Relaxed structures from a DFT study of interstitial H at the As core of the 90° Shockley partial in GaAs (F-43m)

They can include metastable forms and reference structures, such as a clean host or a free molecule. Learned potentials proposed many of the starting structures, and made any amorphous part.

The defect in the dipole's cell (As288Ga288H, charge -3), relaxed in r2SCAN:
577
Lattice="19.6274 -19.6999 0.0151 21.968 19.6999 -0.0305 0 0 16.0337" pbc="T T T"
Ga 22.72 -15.99 0.009
As 22.624 -13.533 0.009
Ga 17.995 -12.711 0.007
Ga 24.905 -12.666 0.005
As 10.975 -10.265 0.01
As 17.968 -10.251 0.009
As 24.881 -10.225 0.009
Ga 20.288 -9.432 0.012
As 20.322 -6.977 0.019
As 27.206 -6.976 0.016
Ga 29.512 -6.179 0.027
Ga 8.596 -6.117 0.012
Ga 15.7 -6.143 0.006
Ga 22.64 -6.147 0.02
As 8.504 -3.659 0.015
As 15.828 -3.687 0.006
As 22.754 -3.696 0.031
As 29.55 -3.739 0.022
Ga 3.817 -2.864 0.006
Ga 18.191 -2.873 0.02
Ga 25.074 -2.859 0.026
As 18.527 -0.43 0.023
As 25.334 -0.416 0.048
Ga 1.13 0.419 0.017
Ga 20.855 0.413 0.025
As 28.134 2.819 0.013
As 21.143 2.864 0.018
As 14.356 3.001 0
Ga 30.545 3.58 0.016
Ga 16.642 3.745 0.012
Ga 23.483 3.691 0.022
As 30.588 6.083 -0.007
As 16.713 6.179 0.008
As 23.587 6.154 0.01
Ga 19.008 6.987 0.004
Ga 25.919 6.97 0.012
As 12.131 9.425 -0.008
As 19.028 9.434 -0.005
As 25.948 9.435 -0.003
Ga 14.44 10.188 0
Ga 21.325 10.262 -0.01
Ga 28.275 10.256 -0.003
As 14.424 12.614 0.008
As 21.287 12.716 -0.024
As 28.248 12.723 -0.016
Ga 23.587 13.544 -0.022
Ga 31.862 -3.029 0.1
As 3.468 -0.411 0.077
Ga 7.911 0.403 0.059
Ga 13.878 0.62 0.282
As 32.395 -0.633 0.44
Ga 11.638 0.615 1.312
As 34.719 -0.6 1.649
Ga 12.175 -6.054 1.943
As 12.238 -3.57 1.855
Ga 35.114 -3.013 1.944
As 10.965 2.937 1.903
As 16.979 -16.818 1.996
Ga 19.279 -15.984 2.009
As 19.169 -13.531 2.01
As 26.046 -13.496 1.994
Ga 14.457 -12.757 2.005
Ga 21.474 -12.708 2.012
As 14.461 -10.27 2.004
As 21.443 -10.254 2.014
As 28.306 -10.244 1.998
Ga 30.613 -9.479 2.012
Ga 9.814 -9.399 2.019
Ga 16.795 -9.438 2.016
Ga 23.746 -9.417 2.017
As 30.603 -7.056 2.025
As 16.837 -6.969 2.026
As 23.777 -6.968 2.022
As 9.827 -6.902 2.011
Ga 32.913 -6.337 2.043
Ga 19.175 -6.154 2.026
Ga 26.086 -6.142 2.019
As 5.031 -3.668 2.019
As 19.3 -3.696 2.04
As 26.182 -3.694 2.028
Ga 21.641 -2.86 2.038
Ga 28.5 -2.884 2.034
Ga 14.681 -2.812 1.989
As 28.685 -0.424 2.031
Ga 17.491 0.403 2.05
Ga 39.305 0.43 1.959
As 4.238 2.877 1.998
As 17.716 2.86 2.016
As 24.626 2.869 2.03
Ga 34.133 3.542 1.966
Ga 20.023 3.69 2.024
Ga 27.011 3.66 2.032
Ga 6.491 3.764 1.963
Ga 13.209 3.824 1.977
As 20.131 6.148 2.009
As 27.081 6.138 2.017
As 34.092 6.056 1.974
As 13.27 6.242 2.006
Ga 29.434 6.926 2.015
Ga 8.704 7.027 1.953
Ga 15.579 6.98 2.011
Ga 22.443 6.98 2.012
As 15.587 9.412 2.011
As 22.476 9.441 1.998
As 29.462 9.423 1.998
Ga 17.875 10.24 1.999
Ga 24.79 10.271 1.998
As 17.838 12.686 1.985
As 24.765 12.733 1.987
Ga 20.122 13.521 1.98
Ga 27.082 13.569 1.991
As 20.018 15.973 1.961
Ga 22.293 16.816 1.967
As 21.987 19.274 1.976
As 32.892 -3.933 2.089
Ga 7.349 -2.789 2.061
As 15.2 -0.402 2.07
As 21.921 -0.411 2.059
Ga 4.659 0.429 2.066
Ga 24.271 0.421 2.063
Ga 30.981 0.383 2.12
As 31.679 2.768 2.051
As 7.04 -0.333 2.206
H 33.246 -0.672 3.573
As 11.75 -0.361 3.639
Ga 35.74 0.376 3.828
Ga 11.189 -2.751 3.916
As 38.127 -0.433 3.899
Ga 9.855 3.812 3.931
As 9.846 6.242 3.949
As 20.439 -16.821 4.012
Ga 22.729 -15.988 4.02
As 15.668 -13.552 4.005
As 22.621 -13.536 4.017
Ga 17.989 -12.722 4.011
Ga 24.911 -12.704 4.013
As 10.978 -10.274 4.016
As 17.969 -10.262 4.015
As 24.873 -10.258 4.018
Ga 13.297 -9.397 4
Ga 20.289 -9.437 4.018
Ga 27.169 -9.444 4.009
As 20.332 -6.981 4.023
As 27.171 -7.012 4.024
As 13.319 -6.905 3.983
Ga 29.47 -6.244 4.029
Ga 15.675 -6.114 4.028
Ga 22.649 -6.143 4.026
Ga 8.673 -6.004 4.021
As 36.234 -3.755 3.985
As 22.774 -3.692 4.033
As 15.769 -3.648 4.043
As 8.701 -3.495 4.028
Ga 3.79 -2.875 4.011
Ga 18.153 -2.856 4.04
Ga 25.098 -2.855 4.044
As 3.454 -0.419 4.016
Ga 1.136 0.423 3.993
As 35.403 2.827 3.958
As 14.282 2.869 3.966
As 21.148 2.867 4.03
As 7.572 3.005 3.993
Ga 16.582 3.673 4.013
Ga 23.488 3.7 4.031
Ga 37.73 3.684 3.96
As 16.686 6.127 4.011
As 30.592 6.08 4.04
As 23.595 6.165 4.016
Ga 32.931 6.924 3.99
Ga 12.138 7.027 4.008
Ga 18.986 6.955 4.012
Ga 25.929 6.989 4.013
As 19.016 9.409 3.999
As 12.131 9.451 4.012
As 25.969 9.461 4.001
Ga 14.446 10.195 4.021
Ga 21.314 10.247 4.001
Ga 28.303 10.296 3.996
As 14.428 12.617 4.035
As 21.278 12.703 3.987
As 28.308 12.784 3.989
Ga 16.687 13.496 3.989
Ga 23.576 13.532 3.987
As 23.465 15.987 3.975
Ga 18.855 16.814 3.953
As 29.452 -3.825 4.06
Ga 31.733 -3.129 4.079
As 31.833 -0.695 4.134
As 18.484 -0.412 4.108
As 25.402 -0.413 4.055
Ga 14.048 0.395 4.058
Ga 20.823 0.416 4.075
As 28.141 2.816 4.059
Ga 30.547 3.579 4.079
Ga 27.779 0.345 4.172
Ga 8.076 0.617 4.292
Ga 10.31 0.607 5.334
As 34.837 -0.448 5.915
Ga 39.256 0.414 5.93
As 10.939 2.93 5.912
As 16.952 -16.828 6.001
Ga 19.261 -15.998 6.012
As 19.159 -13.54 6.018
As 26.045 -13.493 6.031
Ga 14.488 -12.723 6.009
Ga 21.467 -12.715 6.022
As 21.436 -10.259 6.024
As 14.477 -10.248 6.001
As 28.312 -10.245 6.011
Ga 30.614 -9.457 6.03
Ga 9.815 -9.402 6.019
Ga 16.808 -9.431 6.017
Ga 23.739 -9.421 6.02
As 16.851 -6.97 6.016
As 23.772 -6.973 6.032
As 30.605 -7.032 6.038
As 9.826 -6.906 6.022
Ga 19.187 -6.154 6.026
Ga 12.171 -6.057 6.007
Ga 26.081 -6.15 6.034
As 5.005 -3.699 6.006
As 19.315 -3.701 6.028
As 12.224 -3.569 6.009
Ga 21.657 -2.865 6.037
Ga 35.088 -2.907 5.977
Ga 7.309 -2.81 6.01
As 21.968 -0.418 6.049
As 4.234 2.883 6.012
As 17.692 2.858 6.028
As 24.623 2.873 6.037
Ga 34.196 3.632 6.003
Ga 13.23 3.719 5.979
Ga 20.014 3.681 6.028
Ga 26.991 3.689 6.042
Ga 6.497 3.766 6.021
As 20.125 6.142 6.019
As 34.139 6.115 5.992
As 13.256 6.168 5.997
As 27.074 6.158 6.022
Ga 15.561 6.949 6.013
Ga 8.71 7.019 5.97
Ga 22.44 6.971 6.019
Ga 29.421 6.96 6.023
As 15.584 9.385 6.017
As 22.472 9.432 6.006
As 29.455 9.444 6.006
Ga 17.872 10.224 6
Ga 24.787 10.257 6.004
As 17.842 12.67 5.983
As 24.754 12.717 5.991
Ga 20.119 13.529 5.986
Ga 27.07 13.545 5.987
As 20.016 15.985 5.965
Ga 22.293 16.827 5.975
As 21.989 19.287 5.964
Ga 32.91 -6.285 6.051
As 32.883 -3.864 6.077
As 26.176 -3.709 6.051
Ga 14.634 -2.784 6.069
Ga 28.459 -2.818 6.062
As 29.041 -0.471 6.081
As 6.756 -0.399 6.094
Ga 4.479 0.419 6.052
Ga 17.305 0.414 6.103
Ga 24.299 0.419 6.05
As 31.861 2.771 6.073
As 14.912 -0.333 6.215
Ga 32.451 0.35 6.243
As 10.2 -0.385 7.641
Ga 10.813 -2.775 7.915
Ga 35.924 0.36 7.914
Ga 9.87 3.781 7.932
As 20.429 -16.824 8.019
Ga 22.718 -15.991 8.025
As 15.673 -13.539 8.017
As 22.623 -13.534 8.026
Ga 17.992 -12.713 8.024
Ga 24.904 -12.668 8.022
As 10.976 -10.265 8.026
As 17.967 -10.252 8.026
As 24.879 -10.227 8.026
Ga 13.307 -9.425 8.009
Ga 20.288 -9.431 8.029
Ga 27.183 -9.419 8.016
As 20.325 -6.975 8.036
As 27.203 -6.979 8.034
As 13.351 -6.948 7.99
Ga 29.508 -6.186 8.047
Ga 8.596 -6.118 8.028
Ga 15.701 -6.143 8.023
Ga 22.644 -6.144 8.038
As 36.241 -3.789 7.958
As 8.504 -3.659 8.031
As 15.829 -3.686 8.023
As 22.762 -3.692 8.05
Ga 3.815 -2.863 8.022
Ga 18.192 -2.872 8.037
As 18.53 -0.429 8.04
As 38.239 -0.439 7.969
Ga 27.763 0.343 7.965
Ga 1.123 0.418 8.03
Ga 20.86 0.413 8.043
As 28.14 2.816 8.028
As 35.434 2.809 7.994
As 7.628 2.885 8.001
As 21.145 2.864 8.036
As 14.356 3.001 8.017
Ga 30.547 3.579 8.045
Ga 16.641 3.747 8.029
Ga 23.485 3.691 8.041
Ga 37.735 3.698 7.988
As 30.589 6.082 8.013
As 9.84 6.214 7.969
As 16.713 6.18 8.025
As 23.587 6.154 8.027
Ga 32.925 6.935 7.996
Ga 12.137 6.995 7.998
Ga 19.007 6.989 8.02
Ga 25.92 6.969 8.031
As 12.131 9.425 8.008
As 19.027 9.436 8.01
As 25.948 9.435 8.014
Ga 14.441 10.188 8.017
Ga 21.324 10.263 8.007
Ga 28.275 10.255 8.015
As 14.422 12.612 8.029
As 21.286 12.717 7.993
As 28.248 12.723 8.001
Ga 16.691 13.472 7.981
Ga 23.586 13.545 7.995
As 23.481 16 7.981
Ga 18.857 16.799 7.972
As 29.541 -3.749 8.05
Ga 31.85 -3.039 8.125
Ga 25.086 -2.856 8.05
As 3.463 -0.411 8.09
As 25.391 -0.414 8.053
Ga 7.911 0.403 8.074
Ga 13.876 0.621 8.3
As 32.365 -0.651 8.481
Ga 11.636 0.615 9.33
As 34.666 -0.606 9.759
As 12.238 -3.569 9.872
As 10.964 2.937 9.92
As 16.978 -16.822 10.012
Ga 19.277 -15.986 10.024
As 19.169 -13.531 10.026
As 26.046 -13.497 10.01
Ga 14.461 -12.751 10.023
Ga 21.474 -12.708 10.028
As 14.464 -10.265 10.021
As 21.444 -10.253 10.031
As 28.306 -10.245 10.016
Ga 30.614 -9.482 10.028
Ga 9.814 -9.397 10.035
Ga 16.797 -9.434 10.033
Ga 23.747 -9.415 10.035
As 30.603 -7.061 10.043
As 16.84 -6.966 10.043
As 23.781 -6.966 10.039
As 9.828 -6.901 10.027
Ga 19.179 -6.152 10.043
Ga 12.175 -6.053 9.959
Ga 26.09 -6.138 10.039
As 5.03 -3.668 10.034
Ga 35.12 -3.006 9.97
Ga 14.681 -2.811 10.005
Ga 39.303 0.424 9.978
As 4.238 2.877 10.014
As 17.716 2.861 10.032
As 24.633 2.869 10.047
Ga 34.138 3.56 9.992
Ga 20.023 3.691 10.04
Ga 6.49 3.763 9.979
Ga 13.209 3.824 9.994
As 20.131 6.149 10.025
As 27.085 6.133 10.033
As 34.097 6.069 9.994
As 13.269 6.242 10.023
Ga 29.437 6.926 10.035
Ga 8.703 7.027 9.97
Ga 15.578 6.98 10.028
Ga 22.442 6.98 10.028
As 15.586 9.412 10.029
As 22.476 9.441 10.014
As 29.462 9.422 10.016
Ga 17.874 10.24 10.014
Ga 24.79 10.271 10.015
As 17.838 12.685 9.998
As 24.764 12.733 10.003
Ga 20.12 13.522 9.997
Ga 27.082 13.569 10.007
As 20.017 15.973 9.977
Ga 22.292 16.816 9.983
As 21.988 19.274 9.993
Ga 32.909 -6.333 10.064
As 32.905 -3.933 10.108
As 19.305 -3.694 10.056
As 26.197 -3.69 10.05
Ga 21.647 -2.858 10.055
Ga 28.519 -2.875 10.075
Ga 7.348 -2.789 10.077
As 15.2 -0.401 10.086
As 21.945 -0.41 10.068
As 28.764 -0.422 10.054
Ga 4.658 0.429 10.079
Ga 17.491 0.404 10.065
Ga 24.305 0.418 10.067
As 31.704 2.778 10.072
Ga 27.02 3.654 10.054
As 7.04 -0.334 10.22
Ga 31.11 0.376 10.263
As 11.75 -0.361 11.656
Ga 35.746 0.386 11.82
Ga 11.189 -2.751 11.932
As 38.134 -0.43 11.924
Ga 9.854 3.812 11.948
As 20.44 -16.821 12.027
Ga 22.729 -15.988 12.036
As 15.673 -13.548 12.021
As 22.621 -13.536 12.033
Ga 17.992 -12.719 12.028
Ga 24.912 -12.704 12.03
As 10.979 -10.267 12.033
As 17.972 -10.259 12.031
As 24.874 -10.258 12.035
Ga 13.299 -9.393 12.017
Ga 20.291 -9.435 12.035
Ga 27.17 -9.443 12.026
As 20.334 -6.979 12.04
As 27.174 -7.011 12.042
As 13.32 -6.902 12
Ga 29.474 -6.238 12.044
Ga 15.676 -6.112 12.044
Ga 22.652 -6.141 12.043
Ga 8.673 -6.004 12.037
As 36.247 -3.768 11.999
As 22.778 -3.69 12.05
As 8.7 -3.494 12.045
Ga 3.791 -2.876 12.027
As 3.459 -0.419 12.031
Ga 1.143 0.423 12.006
As 35.411 2.838 11.978
As 14.281 2.87 11.983
As 21.149 2.867 12.044
As 7.571 3.005 12.01
Ga 16.582 3.674 12.029
Ga 23.49 3.698 12.046
Ga 37.736 3.687 11.978
As 16.686 6.127 12.028
As 9.846 6.242 11.966
As 23.596 6.163 12.031
Ga 32.931 6.934 12.006
Ga 12.138 7.027 12.026
Ga 18.986 6.955 12.028
Ga 25.93 6.986 12.028
As 19.016 9.408 12.015
As 12.131 9.451 12.03
As 25.97 9.459 12.016
Ga 14.445 10.196 12.04
Ga 21.314 10.246 12.017
Ga 28.302 10.296 12.012
As 21.278 12.702 12.002
As 28.308 12.784 12.005
Ga 16.69 13.487 12.005
Ga 23.577 13.532 12.003
As 23.465 15.986 11.99
Ga 18.861 16.817 11.971
As 29.511 -3.827 12.073
As 15.77 -3.646 12.058
Ga 31.793 -3.031 12.083
Ga 18.154 -2.855 12.054
Ga 25.104 -2.854 12.061
As 18.49 -0.411 12.119
As 25.412 -0.412 12.074
Ga 14.048 0.395 12.074
Ga 20.833 0.416 12.081
As 28.155 2.813 12.077
Ga 30.567 3.577 12.1
As 30.596 6.08 12.059
As 14.428 12.617 12.053
Ga 27.792 0.337 12.167
Ga 8.075 0.616 12.308
As 31.463 -0.679 12.368
Ga 10.31 0.606 13.351
As 34.885 -0.473 13.886
Ga 39.282 0.415 13.938
As 10.938 2.93 13.929
As 16.959 -16.827 14.017
Ga 19.266 -15.996 14.029
As 19.161 -13.538 14.035
As 26.045 -13.493 14.047
Ga 14.495 -12.714 14.024
Ga 21.469 -12.714 14.039
As 21.438 -10.258 14.041
As 14.48 -10.242 14.018
As 28.313 -10.244 14.027
Ga 30.615 -9.456 14.048
Ga 9.815 -9.399 14.037
Ga 16.811 -9.428 14.033
Ga 23.741 -9.42 14.037
As 16.852 -6.967 14.033
As 23.773 -6.972 14.049
As 9.826 -6.905 14.04
Ga 19.187 -6.153 14.042
Ga 12.172 -6.056 14.024
Ga 26.081 -6.148 14.049
As 5.005 -3.699 14.023
As 19.314 -3.7 14.043
As 12.224 -3.567 14.025
Ga 35.099 -2.934 13.989
Ga 7.309 -2.81 14.027
As 4.234 2.883 14.029
As 17.692 2.857 14.043
Ga 13.23 3.719 13.996
Ga 20.014 3.68 14.043
Ga 34.208 3.66 14.013
Ga 6.496 3.767 14.038
As 20.125 6.142 14.035
As 34.146 6.134 14.007
As 13.256 6.167 14.015
As 27.074 6.157 14.038
Ga 15.561 6.948 14.031
Ga 8.71 7.02 13.987
Ga 22.44 6.97 14.034
Ga 29.42 6.962 14.037
As 15.585 9.384 14.035
As 22.472 9.431 14.022
As 29.455 9.446 14.023
Ga 17.874 10.22 14.017
Ga 24.787 10.256 14.02
As 17.846 12.664 13.999
As 24.755 12.716 14.007
Ga 20.122 13.527 14.002
Ga 27.07 13.545 14.004
As 20.021 15.984 13.981
Ga 22.298 16.826 13.993
As 22.008 19.287 13.981
As 30.607 -7.032 14.054
Ga 32.91 -6.276 14.065
As 32.887 -3.856 14.085
As 26.183 -3.708 14.067
Ga 21.655 -2.865 14.051
Ga 14.635 -2.784 14.085
Ga 28.472 -2.827 14.051
As 29.005 -0.467 14.116
As 6.757 -0.399 14.111
As 21.961 -0.418 14.061
Ga 4.48 0.419 14.069
Ga 17.309 0.414 14.115
Ga 24.288 0.42 14.06
As 31.892 2.775 14.095
As 24.623 2.873 14.052
Ga 26.995 3.687 14.054
As 14.915 -0.333 14.23
Ga 32.585 0.368 14.196
As 10.2 -0.385 15.658
Ga 10.813 -2.774 15.932
Ga 35.973 0.392 15.852
Ga 9.87 3.781 15.949
As 20.431 -16.823 16.038
As 15.676 -13.534 16.033
Ga 13.306 -9.425 16.026
Ga 27.185 -9.416 16.032
As 13.351 -6.948 16.007
As 36.249 -3.798 15.976
As 38.265 -0.439 15.975
Ga 27.687 0.352 15.974
As 35.444 2.821 15.997
As 7.628 2.885 16.019
Ga 37.746 3.705 16.002
As 9.84 6.214 15.986
Ga 32.924 6.936 16.011
Ga 12.137 6.995 16.016
Ga 16.697 13.464 15.997
As 23.483 15.999 15.999
Ga 18.863 16.795 15.988
